Relaxed structures from a DFT study of these cases:
- the etch step (*Ge)2GeCl2 + Cl2(g) → (*Ge)GeCl3 + *GeCl (Cl2 breaking the Ge-Ge back bond; once the site has reacted with 1 Cl2) on Ge(100)-(2×1), with one Cl on each dimer atom
- the etch step Cl2(g) → Cl (on its neighbour Ge) + Cl (on the site's own Ge), with the surface's Ge-Ge (the named bond) parted (the first reaction of Cl2 near the Ge-Ge back bond of (*Ge)2GeCl2; once the site has reacted with 1 Cl2) on Ge(100)-(2×1), with one Cl on each dimer atom

They can include metastable forms and reference structures, such as a clean host or a free molecule. Learned potentials proposed many of the starting structures, and made any amorphous part.

A slab (Cl8Ge56H16), relaxed in r2SCAN+rVV10 with the first 32 atoms held:
80
Lattice="11.3135 0 0 0 11.3135 0 0 0 25" pbc="T T F"
H 3.676 0.848 6.005
H 9.331 0.846 6
H 4.809 1.98 6.005
H 10.467 1.982 6
H 0.846 3.674 6
H 6.505 3.676 6.005
H 1.982 4.811 6
H 7.637 4.809 6.005
H 3.674 6.503 6
H 9.333 6.505 6.005
H 4.811 7.639 6
H 10.465 7.637 6.005
H 0.848 9.333 6.005
H 6.503 9.331 6
H 1.98 10.465 6.005
H 7.639 10.467 6
Ge 2.828 0 6.937
Ge 8.485 0 6.937
Ge 0 2.828 6.937
Ge 5.657 2.828 6.937
Ge 2.828 5.657 6.937
Ge 8.485 5.657 6.937
Ge 0 8.485 6.937
Ge 5.657 8.485 6.937
Ge 1.414 1.414 8.351
Ge 7.071 1.414 8.351
Ge 4.243 4.243 8.351
Ge 9.899 4.243 8.351
Ge 1.414 7.071 8.351
Ge 7.071 7.071 8.351
Ge 4.243 9.899 8.351
Ge 9.899 9.899 8.351
Ge 11.294 0.02 9.757
Ge 2.809 2.848 9.757
Ge 8.504 2.809 9.757
Ge 0.019 5.638 9.757
Ge 5.637 5.676 9.757
Ge 2.847 8.466 9.757
Ge 8.466 8.505 9.757
Ge 5.676 11.294 9.757
Ge 4.242 1.414 11.093
Ge 7.07 4.242 11.093
Ge 9.899 7.071 11.093
Ge 1.414 9.9 11.093
Ge 9.899 1.414 11.242
Ge 1.414 4.242 11.242
Ge 4.242 7.071 11.242
Ge 7.071 9.899 11.242
Ge 2.828 0 12.467
Ge 5.656 2.828 12.467
Ge 8.484 5.657 12.466
Ge 0 8.485 12.467
Ge 8.485 0 12.696
Ge 0 2.828 12.696
Ge 2.828 5.657 12.696
Ge 5.656 8.485 12.696
Ge 1.477 1.351 14.009
Ge 7.007 1.477 14.009
Ge 4.305 4.18 14.008
Ge 9.836 4.306 14.008
Ge 7.132 7.008 14.008
Ge 1.351 7.134 14.008
Ge 9.962 9.836 14.008
Ge 4.179 9.962 14.008
Ge 5.133 0.522 15.261
Ge 3.35 2.307 15.261
Ge 7.962 3.351 15.261
Ge 6.178 5.134 15.261
Ge 10.791 6.179 15.261
Ge 9.007 7.962 15.26
Ge 2.305 9.007 15.262
Ge 0.522 10.791 15.261
Cl 5.653 0.002 17.282
Cl 2.831 2.827 17.282
Cl 8.484 2.83 17.281
Cl 5.657 5.652 17.282
Cl 11.311 5.658 17.281
Cl 2.826 8.488 17.283
Cl 8.485 8.484 17.28
Cl 0 11.311 17.281

A slab (Cl10Ge56H16), relaxed in r2SCAN+rVV10 with the first 32 atoms held:
82
Lattice="11.3135 0 0 0 11.3135 0 0 0 25" pbc="T T F"
H 3.676 0.848 6.005
H 9.331 0.846 6
H 4.809 1.98 6.005
H 10.467 1.982 6
H 0.846 3.674 6
H 6.505 3.676 6.005
H 1.982 4.811 6
H 7.637 4.809 6.005
H 3.674 6.503 6
H 9.333 6.505 6.005
H 4.811 7.639 6
H 10.465 7.637 6.005
H 0.848 9.333 6.005
H 6.503 9.331 6
H 1.98 10.465 6.005
H 7.639 10.467 6
Ge 2.828 0 6.937
Ge 8.485 0 6.937
Ge 0 2.828 6.937
Ge 5.657 2.828 6.937
Ge 2.828 5.657 6.937
Ge 8.485 5.657 6.937
Ge 0 8.485 6.937
Ge 5.657 8.485 6.937
Ge 1.414 1.414 8.351
Ge 7.071 1.414 8.351
Ge 4.243 4.243 8.351
Ge 9.899 4.243 8.351
Ge 1.414 7.071 8.351
Ge 7.071 7.071 8.351
Ge 4.243 9.899 8.351
Ge 9.899 9.899 8.351
Ge 5.659 0.01 9.741
Ge 8.483 8.475 9.74
Ge 11.296 0.021 9.756
Ge 8.511 2.814 9.757
Ge 2.801 2.851 9.778
Ge 0.027 5.634 9.778
Ge 5.631 5.671 9.757
Ge 2.846 8.464 9.756
Ge 4.236 1.423 11.127
Ge 7.071 4.242 11.094
Ge 9.906 7.062 11.127
Ge 1.414 9.899 11.088
Ge 7.071 9.899 11.137
Ge 9.918 1.436 11.24
Ge 4.223 7.049 11.24
Ge 1.414 4.242 11.297
Ge 2.779 0.024 12.484
Ge 5.721 2.797 12.496
Ge 8.421 5.688 12.495
Ge 0.05 8.46 12.483
Ge 5.612 8.568 12.58
Ge 8.53 11.23 12.579
Ge 11.256 2.871 12.773
Ge 2.886 5.613 12.773
Ge 7.006 1.251 13.903
Ge 7.136 7.232 13.902
Ge 4.11 9.918 13.969
Ge 10.032 9.88 13.968
Ge 1.484 1.411 14.065
Ge 4.452 4.138 14.094
Ge 9.69 4.346 14.094
Ge 1.344 7.073 14.065
Ge 5.124 0.391 15.241
Ge 9.017 8.093 15.24
Ge 3.431 2.266 15.316
Ge 10.711 6.218 15.316
Ge 2.262 8.987 15.281
Ge 0.566 10.81 15.281
Ge 8.221 2.748 15.35
Ge 5.922 5.736 15.35
Cl 9.755 1.887 16.565
Cl 4.389 6.6 16.564
Cl 6.565 2.821 16.826
Cl 7.577 5.665 16.827
Cl 8.56 8.886 17.184
Cl 5.579 10.913 17.187
Cl 2.908 2.749 17.345
Cl 11.235 5.734 17.344
Cl 2.533 8.761 17.408
Cl 0.294 11.036 17.408

A slab (Cl10Ge56H16), relaxed in r2SCAN+rVV10 with the first 32 atoms held:
82
Lattice="11.3135 0 0 0 11.3135 0 0 0 27.5" pbc="T T F"
H 3.676 0.848 6.005
H 9.331 0.846 6
H 4.809 1.98 6.005
H 10.467 1.982 6
H 0.846 3.674 6
H 6.505 3.676 6.005
H 1.982 4.811 6
H 7.637 4.809 6.005
H 3.674 6.503 6
H 9.333 6.505 6.005
H 4.811 7.639 6
H 10.465 7.637 6.005
H 0.848 9.333 6.005
H 6.503 9.331 6
H 1.98 10.465 6.005
H 7.639 10.467 6
Ge 2.828 0 6.937
Ge 8.485 0 6.937
Ge 0 2.828 6.937
Ge 5.657 2.828 6.937
Ge 2.828 5.657 6.937
Ge 8.485 5.657 6.937
Ge 0 8.485 6.937
Ge 5.657 8.485 6.937
Ge 1.414 1.414 8.351
Ge 7.071 1.414 8.351
Ge 4.243 4.243 8.351
Ge 9.899 4.243 8.351
Ge 1.414 7.071 8.351
Ge 7.071 7.071 8.351
Ge 4.243 9.899 8.351
Ge 9.899 9.899 8.351
Ge 5.659 0.01 9.74
Ge 8.483 8.475 9.74
Ge 11.296 0.021 9.755
Ge 8.51 2.814 9.757
Ge 2.802 2.851 9.778
Ge 0.028 5.634 9.778
Ge 5.631 5.67 9.757
Ge 2.846 8.463 9.755
Ge 4.237 1.424 11.127
Ge 7.071 4.243 11.093
Ge 9.907 7.062 11.126
Ge 1.414 9.899 11.087
Ge 7.071 9.899 11.136
Ge 9.919 1.436 11.239
Ge 4.224 7.049 11.239
Ge 1.415 4.243 11.297
Ge 2.779 0.024 12.482
Ge 5.722 2.797 12.496
Ge 8.422 5.687 12.495
Ge 0.05 8.46 12.482
Ge 5.612 8.568 12.579
Ge 8.53 11.231 12.579
Ge 11.257 2.871 12.772
Ge 2.887 5.613 12.772
Ge 7.007 1.252 13.903
Ge 7.136 7.233 13.901
Ge 4.11 9.918 13.967
Ge 10.032 9.88 13.967
Ge 1.485 1.412 14.063
Ge 4.453 4.139 14.094
Ge 9.69 4.346 14.093
Ge 1.345 7.074 14.064
Ge 5.126 0.391 15.24
Ge 9.018 8.093 15.239
Ge 3.432 2.265 15.315
Ge 5.923 5.736 15.349
Ge 10.712 6.219 15.315
Ge 2.263 8.988 15.28
Ge 0.567 10.81 15.278
Ge 8.22 2.749 15.352
Cl 9.754 1.893 16.57
Cl 4.392 6.602 16.565
Cl 6.561 2.82 16.825
Cl 7.58 5.662 16.823
Cl 8.562 8.885 17.183
Cl 5.582 10.911 17.185
Cl 2.908 2.747 17.343
Cl 11.236 5.737 17.343
Cl 2.535 8.765 17.407
Cl 0.291 11.035 17.404

A slab (Cl12Ge56H16), relaxed in r2SCAN+rVV10 with the first 32 atoms held:
84
Lattice="11.3135 0 0 0 11.3135 0 0 0 27.5" pbc="T T F"
H 3.676 0.848 6.005
H 9.331 0.846 6
H 4.809 1.98 6.005
H 10.467 1.982 6
H 0.846 3.674 6
H 6.505 3.676 6.005
H 1.982 4.811 6
H 7.637 4.809 6.005
H 3.674 6.503 6
H 9.333 6.505 6.005
H 4.811 7.639 6
H 10.465 7.637 6.005
H 0.848 9.333 6.005
H 6.503 9.331 6
H 1.98 10.465 6.005
H 7.639 10.467 6
Ge 2.828 0 6.937
Ge 8.485 0 6.937
Ge 0 2.828 6.937
Ge 5.657 2.828 6.937
Ge 2.828 5.657 6.937
Ge 8.485 5.657 6.937
Ge 0 8.485 6.937
Ge 5.657 8.485 6.937
Ge 1.414 1.414 8.351
Ge 7.071 1.414 8.351
Ge 4.243 4.243 8.351
Ge 9.899 4.243 8.351
Ge 1.414 7.071 8.351
Ge 7.071 7.071 8.351
Ge 4.243 9.899 8.351
Ge 9.899 9.899 8.351
Ge 5.654 0.016 9.745
Ge 8.478 8.479 9.737
Ge 11.297 0.022 9.756
Ge 2.805 2.849 9.783
Ge 8.507 2.812 9.757
Ge 0.037 5.63 9.769
Ge 5.63 5.67 9.759
Ge 2.847 8.462 9.756
Ge 4.24 1.43 11.147
Ge 7.064 4.235 11.096
Ge 9.92 7.067 11.098
Ge 1.419 9.902 11.086
Ge 7.059 9.895 11.138
Ge 9.917 1.436 11.238
Ge 4.222 7.046 11.245
Ge 1.416 4.242 11.3
Ge 8.452 5.682 12.45
Ge 2.781 0.019 12.491
Ge 5.719 2.808 12.535
Ge 0.046 8.462 12.47
Ge 5.608 8.56 12.592
Ge 8.521 11.23 12.57
Ge 11.255 2.873 12.772
Ge 2.879 5.616 12.785
Ge 7.179 7.211 13.847
Ge 7.021 1.248 13.923
Ge 4.102 9.91 13.989
Ge 10.023 9.878 13.95
Ge 1.476 1.408 14.063
Ge 4.436 4.154 14.141
Ge 9.692 4.361 14.078
Ge 1.332 7.084 14.06
Ge 9.011 8.094 15.225
Ge 5.131 0.383 15.251
Ge 3.426 2.244 15.321
Ge 5.948 5.774 15.319
Ge 10.705 6.227 15.317
Ge 2.23 8.997 15.29
Ge 0.537 10.815 15.277
Ge 8.243 2.763 15.351
Cl 4.478 6.955 16.329
Cl 9.825 2.009 16.578
Cl 6.6 2.805 16.832
Cl 7.501 5.686 16.879
Cl 8.486 8.903 17.145
Cl 5.515 10.929 17.221
Cl 11.225 5.725 17.34
Cl 2.843 2.607 17.37
Cl 2.423 8.719 17.425
Cl 0.207 11.007 17.398
Cl 4.387 4.718 19.011
Cl 5.267 6.261 19.929

A slab (Cl12Ge56H16), relaxed in r2SCAN+rVV10 with the first 32 atoms held:
84
Lattice="11.3135 0 0 0 11.3135 0 0 0 27.5" pbc="T T F"
H 3.676 0.848 6.005
H 9.331 0.846 6
H 4.809 1.98 6.005
H 10.467 1.982 6
H 0.846 3.674 6
H 6.505 3.676 6.005
H 1.982 4.811 6
H 7.637 4.809 6.005
H 3.674 6.503 6
H 9.333 6.505 6.005
H 4.811 7.639 6
H 10.465 7.637 6.005
H 0.848 9.333 6.005
H 6.503 9.331 6
H 1.98 10.465 6.005
H 7.639 10.467 6
Ge 2.828 0 6.937
Ge 8.485 0 6.937
Ge 0 2.828 6.937
Ge 5.657 2.828 6.937
Ge 2.828 5.657 6.937
Ge 8.485 5.657 6.937
Ge 0 8.485 6.937
Ge 5.657 8.485 6.937
Ge 1.414 1.414 8.351
Ge 7.071 1.414 8.351
Ge 4.243 4.243 8.351
Ge 9.899 4.243 8.351
Ge 1.414 7.071 8.351
Ge 7.071 7.071 8.351
Ge 4.243 9.899 8.351
Ge 9.899 9.899 8.351
Ge 2.818 2.829 9.745
Ge 11.26 5.669 9.744
Ge 11.308 0.02 9.753
Ge 8.509 2.822 9.765
Ge 5.65 5.683 9.76
Ge 2.884 8.457 9.757
Ge 8.46 8.482 9.753
Ge 5.677 11.295 9.788
Ge 4.28 1.467 11.148
Ge 1.314 4.199 11.111
Ge 7.118 4.304 11.119
Ge 1.472 9.92 11.063
Ge 9.889 1.399 11.229
Ge 9.851 7.085 11.17
Ge 7.048 9.811 11.246
Ge 4.286 7.071 11.266
Ge 0.037 8.53 12.417
Ge 5.74 2.919 12.522
Ge 2.704 5.627 12.46
Ge 2.89 11.303 12.483
Ge 8.491 11.23 12.613
Ge 11.306 2.813 12.678
Ge 8.435 5.678 12.651
Ge 5.71 8.425 12.851
Ge 4.033 4.147 13.84
Ge 7.017 1.352 13.911
Ge 1.379 7.113 13.873
Ge 1.475 1.323 13.971
Ge 10.049 9.891 13.964
Ge 9.896 4.318 14.052
Ge 4.219 9.95 14.08
Ge 7.224 7.06 14.373
Ge 3.306 2.288 15.227
Ge 2.315 8.935 15.199
Ge 5.129 0.573 15.281
Ge 8.367 2.825 15.255
Cl 4.193 5.854 15.268
Ge 10.938 6.179 15.269
Ge 9.28 8.067 15.336
Ge 0.624 10.772 15.26
Cl 6.591 3.682 16.23
Cl 9.431 1.822 16.813
Ge 6.531 6.534 16.785
Cl 6.118 8.666 17.021
Cl 2.911 2.957 17.217
Cl 0.424 5.546 17.156
Cl 2.661 8.364 17.236
Cl 9.429 9.073 17.244
Cl 0.693 11.308 17.346
Cl 5.633 0.439 17.364
Cl 8.444 6.003 17.698
Cl 5.208 5.759 18.303

A slab (Cl12Ge56H16), relaxed in r2SCAN+rVV10 with the first 32 atoms held:
84
Lattice="11.3135 0 0 0 11.3135 0 0 0 27.5" pbc="T T F"
H 3.676 0.848 6.005
H 9.331 0.846 6
H 4.809 1.98 6.005
H 10.467 1.982 6
H 0.846 3.674 6
H 6.505 3.676 6.005
H 1.982 4.811 6
H 7.637 4.809 6.005
H 3.674 6.503 6
H 9.333 6.505 6.005
H 4.811 7.639 6
H 10.465 7.637 6.005
H 0.848 9.333 6.005
H 6.503 9.331 6
H 1.98 10.465 6.005
H 7.639 10.467 6
Ge 2.828 0 6.937
Ge 8.485 0 6.937
Ge 0 2.828 6.937
Ge 5.657 2.828 6.937
Ge 2.828 5.657 6.937
Ge 8.485 5.657 6.937
Ge 0 8.485 6.937
Ge 5.657 8.485 6.937
Ge 1.414 1.414 8.351
Ge 7.071 1.414 8.351
Ge 4.243 4.243 8.351
Ge 9.899 4.243 8.351
Ge 1.414 7.071 8.351
Ge 7.071 7.071 8.351
Ge 4.243 9.899 8.351
Ge 9.899 9.899 8.351
Ge 5.657 0.012 9.742
Ge 8.481 8.477 9.74
Ge 11.296 0.021 9.756
Ge 2.803 2.85 9.78
Ge 8.51 2.813 9.756
Ge 0.031 5.632 9.774
Ge 5.631 5.67 9.758
Ge 2.847 8.463 9.755
Ge 4.238 1.423 11.134
Ge 7.069 4.238 11.094
Ge 9.912 7.064 11.115
Ge 1.417 9.9 11.087
Ge 7.066 9.899 11.139
Ge 9.917 1.436 11.239
Ge 4.223 7.049 11.241
Ge 1.415 4.242 11.298
Ge 2.78 0.021 12.488
Ge 5.723 2.798 12.508
Ge 8.434 5.686 12.476
Ge 0.05 8.461 12.478
Ge 5.61 8.567 12.585
Ge 8.526 11.232 12.579
Ge 11.255 2.872 12.772
Ge 2.884 5.614 12.776
Ge 7.011 1.252 13.917
Ge 7.154 7.225 13.878
Ge 4.11 9.917 13.982
Ge 10.03 9.879 13.961
Ge 1.48 1.41 14.062
Ge 4.446 4.139 14.105
Ge 9.691 4.354 14.088
Ge 1.342 7.078 14.062
Ge 9.016 8.094 15.233
Ge 5.122 0.394 15.252
Ge 3.423 2.262 15.318
Ge 5.93 5.748 15.328
Ge 10.711 6.224 15.316
Ge 2.251 8.991 15.287
Ge 0.556 10.812 15.279
Ge 8.228 2.76 15.355
Cl 4.407 6.741 16.452
Cl 9.784 1.944 16.574
Cl 6.578 2.822 16.838
Cl 7.549 5.684 16.841
Cl 8.532 8.898 17.166
Cl 5.543 10.925 17.209
Cl 2.875 2.737 17.34
Cl 11.237 5.725 17.341
Cl 2.479 8.736 17.419
Cl 0.267 11.032 17.404
Cl 5.067 4.819 19.435
Cl 3.235 5.566 19.652

A slab (Cl12Ge56H16), relaxed in r2SCAN+rVV10 with the first 32 atoms held:
84
Lattice="11.3135 0 0 0 11.3135 0 0 0 27.5" pbc="T T F"
H 3.676 0.848 6.005
H 9.331 0.846 6
H 4.809 1.98 6.005
H 10.467 1.982 6
H 0.846 3.674 6
H 6.505 3.676 6.005
H 1.982 4.811 6
H 7.637 4.809 6.005
H 3.674 6.503 6
H 9.333 6.505 6.005
H 4.811 7.639 6
H 10.465 7.637 6.005
H 0.848 9.333 6.005
H 6.503 9.331 6
H 1.98 10.465 6.005
H 7.639 10.467 6
Ge 2.828 0 6.937
Ge 8.485 0 6.937
Ge 0 2.828 6.937
Ge 5.657 2.828 6.937
Ge 2.828 5.657 6.937
Ge 8.485 5.657 6.937
Ge 0 8.485 6.937
Ge 5.657 8.485 6.937
Ge 1.414 1.414 8.351
Ge 7.071 1.414 8.351
Ge 4.243 4.243 8.351
Ge 9.899 4.243 8.351
Ge 1.414 7.071 8.351
Ge 7.071 7.071 8.351
Ge 4.243 9.899 8.351
Ge 9.899 9.899 8.351
Ge 5.658 0.012 9.741
Ge 8.482 8.476 9.739
Ge 11.296 0.021 9.755
Ge 8.51 2.814 9.756
Ge 2.803 2.851 9.779
Ge 0.028 5.634 9.776
Ge 5.631 5.671 9.757
Ge 2.846 8.464 9.754
Ge 4.238 1.425 11.131
Ge 7.07 4.241 11.093
Ge 9.907 7.062 11.121
Ge 1.414 9.899 11.086
Ge 7.067 9.898 11.136
Ge 9.917 1.436 11.237
Ge 4.222 7.049 11.239
Ge 1.414 4.244 11.296
Ge 2.778 0.023 12.483
Ge 5.724 2.799 12.504
Ge 8.425 5.688 12.488
Ge 0.048 8.46 12.479
Ge 5.609 8.567 12.582
Ge 8.526 11.229 12.574
Ge 11.254 2.873 12.768
Ge 2.884 5.616 12.773
Ge 7.009 1.247 13.909
Ge 7.14 7.229 13.893
Ge 4.106 9.918 13.973
Ge 10.028 9.879 13.96
Ge 1.48 1.414 14.058
Ge 4.45 4.144 14.098
Ge 9.689 4.347 14.089
Ge 1.34 7.075 14.062
Ge 5.119 0.394 15.243
Ge 9.014 8.094 15.235
Ge 3.424 2.269 15.312
Ge 5.929 5.741 15.348
Ge 10.707 6.219 15.315
Ge 2.25 8.992 15.279
Ge 0.556 10.816 15.273
Ge 8.221 2.752 15.353
Cl 4.404 6.664 16.533
Cl 9.746 1.942 16.612
Cl 6.538 2.833 16.797
Cl 7.581 5.664 16.827
Cl 8.541 8.898 17.172
Cl 5.561 10.923 17.194
Cl 2.889 2.756 17.337
Cl 11.221 5.736 17.346
Cl 2.502 8.757 17.409
Cl 0.268 11.04 17.397
Cl 5.279 4.774 19.55
Cl 6.991 4.045 20.256

A slab (Cl12Ge56H16), relaxed in r2SCAN+rVV10 with the first 32 atoms held:
84
Lattice="11.3135 0 0 0 11.3135 0 0 0 27.5" pbc="T T F"
H 3.676 0.848 6.005
H 9.331 0.846 6
H 4.809 1.98 6.005
H 10.467 1.982 6
H 0.846 3.674 6
H 6.505 3.676 6.005
H 1.982 4.811 6
H 7.637 4.809 6.005
H 3.674 6.503 6
H 9.333 6.505 6.005
H 4.811 7.639 6
H 10.465 7.637 6.005
H 0.848 9.333 6.005
H 6.503 9.331 6
H 1.98 10.465 6.005
H 7.639 10.467 6
Ge 2.828 0 6.937
Ge 8.485 0 6.937
Ge 0 2.828 6.937
Ge 5.657 2.828 6.937
Ge 2.828 5.657 6.937
Ge 8.485 5.657 6.937
Ge 0 8.485 6.937
Ge 5.657 8.485 6.937
Ge 1.414 1.414 8.351
Ge 7.071 1.414 8.351
Ge 4.243 4.243 8.351
Ge 9.899 4.243 8.351
Ge 1.414 7.071 8.351
Ge 7.071 7.071 8.351
Ge 4.243 9.899 8.351
Ge 9.899 9.899 8.351
Ge 5.658 0.011 9.741
Ge 8.482 8.476 9.74
Ge 11.296 0.021 9.756
Ge 8.51 2.813 9.755
Ge 2.802 2.85 9.779
Ge 0.031 5.633 9.775
Ge 5.63 5.671 9.757
Ge 2.845 8.464 9.756
Ge 4.236 1.423 11.13
Ge 7.069 4.24 11.09
Ge 9.913 7.065 11.117
Ge 1.415 9.9 11.089
Ge 7.068 9.9 11.138
Ge 9.917 1.436 11.239
Ge 4.222 7.05 11.24
Ge 1.414 4.242 11.297
Ge 2.781 0.021 12.488
Ge 5.719 2.799 12.499
Ge 8.433 5.684 12.476
Ge 0.049 8.463 12.482
Ge 5.61 8.568 12.582
Ge 8.526 11.232 12.581
Ge 11.256 2.87 12.772
Ge 2.884 5.615 12.774
Ge 7 1.25 13.906
Ge 7.155 7.229 13.875
Ge 4.106 9.914 13.982
Ge 10.032 9.883 13.969
Ge 1.486 1.413 14.064
Ge 4.448 4.141 14.096
Ge 9.687 4.345 14.086
Ge 1.336 7.071 14.064
Ge 5.118 0.394 15.249
Ge 9.018 8.093 15.235
Ge 3.426 2.272 15.321
Ge 8.216 2.75 15.348
Ge 5.936 5.746 15.321
Ge 10.702 6.213 15.314
Ge 2.248 8.983 15.287
Ge 0.565 10.817 15.284
Cl 4.419 6.734 16.459
Cl 9.756 1.89 16.555
Cl 6.567 2.818 16.83
Cl 7.551 5.672 16.834
Cl 8.549 8.891 17.174
Cl 5.555 10.916 17.2
Cl 2.903 2.775 17.343
Cl 11.207 5.715 17.34
Cl 2.472 8.728 17.426
Cl 0.306 11.061 17.411
Cl 2.785 5.959 19.45
Cl 2.177 4.391 20.522

A slab (Cl12Ge56H16), relaxed in r2SCAN+rVV10 with the first 32 atoms held:
84
Lattice="11.3135 0 0 0 11.3135 0 0 0 27.5" pbc="T T F"
H 3.676 0.848 6.005
H 9.331 0.846 6
H 4.809 1.98 6.005
H 10.467 1.982 6
H 0.846 3.674 6
H 6.505 3.676 6.005
H 1.982 4.811 6
H 7.637 4.809 6.005
H 3.674 6.503 6
H 9.333 6.505 6.005
H 4.811 7.639 6
H 10.465 7.637 6.005
H 0.848 9.333 6.005
H 6.503 9.331 6
H 1.98 10.465 6.005
H 7.639 10.467 6
Ge 2.828 0 6.937
Ge 8.485 0 6.937
Ge 0 2.828 6.937
Ge 5.657 2.828 6.937
Ge 2.828 5.657 6.937
Ge 8.485 5.657 6.937
Ge 0 8.485 6.937
Ge 5.657 8.485 6.937
Ge 1.414 1.414 8.351
Ge 7.071 1.414 8.351
Ge 4.243 4.243 8.351
Ge 9.899 4.243 8.351
Ge 1.414 7.071 8.351
Ge 7.071 7.071 8.351
Ge 4.243 9.899 8.351
Ge 9.899 9.899 8.351
Ge 5.657 0.012 9.742
Ge 8.481 8.477 9.74
Ge 11.296 0.021 9.756
Ge 2.803 2.85 9.78
Ge 8.509 2.813 9.756
Ge 0.032 5.632 9.773
Ge 5.631 5.67 9.758
Ge 2.846 8.463 9.755
Ge 4.239 1.425 11.135
Ge 7.069 4.239 11.094
Ge 9.913 7.064 11.114
Ge 1.417 9.9 11.087
Ge 7.066 9.899 11.138
Ge 9.916 1.436 11.239
Ge 4.224 7.05 11.241
Ge 1.415 4.243 11.297
Ge 2.782 0.019 12.486
Ge 5.722 2.8 12.51
Ge 8.436 5.684 12.475
Ge 0.048 8.461 12.477
Ge 5.611 8.566 12.586
Ge 8.524 11.232 12.579
Ge 11.255 2.872 12.77
Ge 2.884 5.615 12.775
Ge 7.008 1.25 13.917
Ge 7.157 7.224 13.876
Ge 4.107 9.915 13.982
Ge 10.03 9.881 13.961
Ge 1.483 1.412 14.057
Ge 4.446 4.144 14.106
Ge 9.691 4.35 14.088
Ge 1.341 7.078 14.061
Ge 9.018 8.093 15.233
Ge 5.119 0.393 15.251
Ge 3.422 2.265 15.316
Ge 5.933 5.752 15.329
Ge 10.711 6.219 15.315
Ge 2.246 8.991 15.286
Ge 0.557 10.817 15.276
Ge 8.223 2.757 15.356
Cl 4.42 6.759 16.452
Cl 9.772 1.945 16.586
Cl 6.565 2.82 16.833
Cl 7.553 5.673 16.841
Cl 8.531 8.897 17.165
Cl 5.54 10.922 17.208
Cl 2.872 2.745 17.335
Cl 11.237 5.724 17.342
Cl 2.467 8.734 17.419
Cl 0.268 11.041 17.4
Cl 4.998 4.866 19.475
Cl 3.16 5.61 19.643

A slab (Cl12Ge56H16), relaxed in r2SCAN+rVV10 with the first 32 atoms held:
84
Lattice="11.3135 0 0 0 11.3135 0 0 0 27.5" pbc="T T F"
H 3.676 0.848 6.005
H 9.331 0.846 6
H 4.809 1.98 6.005
H 10.467 1.982 6
H 0.846 3.674 6
H 6.505 3.676 6.005
H 1.982 4.811 6
H 7.637 4.809 6.005
H 3.674 6.503 6
H 9.333 6.505 6.005
H 4.811 7.639 6
H 10.465 7.637 6.005
H 0.848 9.333 6.005
H 6.503 9.331 6
H 1.98 10.465 6.005
H 7.639 10.467 6
Ge 2.828 0 6.937
Ge 8.485 0 6.937
Ge 0 2.828 6.937
Ge 5.657 2.828 6.937
Ge 2.828 5.657 6.937
Ge 8.485 5.657 6.937
Ge 0 8.485 6.937
Ge 5.657 8.485 6.937
Ge 1.414 1.414 8.351
Ge 7.071 1.414 8.351
Ge 4.243 4.243 8.351
Ge 9.899 4.243 8.351
Ge 1.414 7.071 8.351
Ge 7.071 7.071 8.351
Ge 4.243 9.899 8.351
Ge 9.899 9.899 8.351
Ge 2.817 2.829 9.745
Ge 11.259 5.669 9.745
Ge 11.308 0.02 9.753
Ge 8.509 2.822 9.766
Ge 5.65 5.683 9.761
Ge 2.884 8.457 9.757
Ge 8.46 8.482 9.753
Ge 5.677 11.295 9.788
Ge 4.28 1.467 11.147
Ge 1.314 4.199 11.111
Ge 7.118 4.304 11.12
Ge 1.472 9.92 11.063
Ge 9.889 1.399 11.229
Ge 9.85 7.085 11.171
Ge 7.048 9.811 11.246
Ge 4.286 7.071 11.266
Ge 0.038 8.53 12.417
Ge 5.74 2.919 12.522
Ge 2.704 5.627 12.459
Ge 2.89 11.303 12.483
Ge 8.491 11.23 12.613
Ge 11.306 2.812 12.678
Ge 8.435 5.678 12.652
Ge 5.711 8.425 12.852
Ge 4.032 4.147 13.839
Ge 7.017 1.352 13.911
Ge 1.379 7.113 13.873
Ge 1.475 1.323 13.971
Ge 10.049 9.892 13.965
Ge 9.896 4.318 14.053
Ge 4.219 9.95 14.079
Ge 7.224 7.062 14.375
Ge 3.306 2.288 15.226
Ge 2.315 8.935 15.199
Ge 5.128 0.574 15.281
Ge 8.367 2.824 15.255
Cl 4.195 5.854 15.266
Ge 10.938 6.179 15.269
Ge 9.282 8.067 15.337
Ge 0.625 10.772 15.261
Cl 6.591 3.683 16.23
Cl 9.429 1.818 16.812
Ge 6.533 6.536 16.788
Cl 6.123 8.669 17.025
Cl 2.911 2.958 17.216
Cl 0.425 5.549 17.156
Cl 2.665 8.365 17.235
Cl 9.437 9.07 17.246
Cl 0.696 11.31 17.346
Cl 5.63 0.44 17.364
Cl 8.444 6.004 17.7
Cl 5.208 5.763 18.304
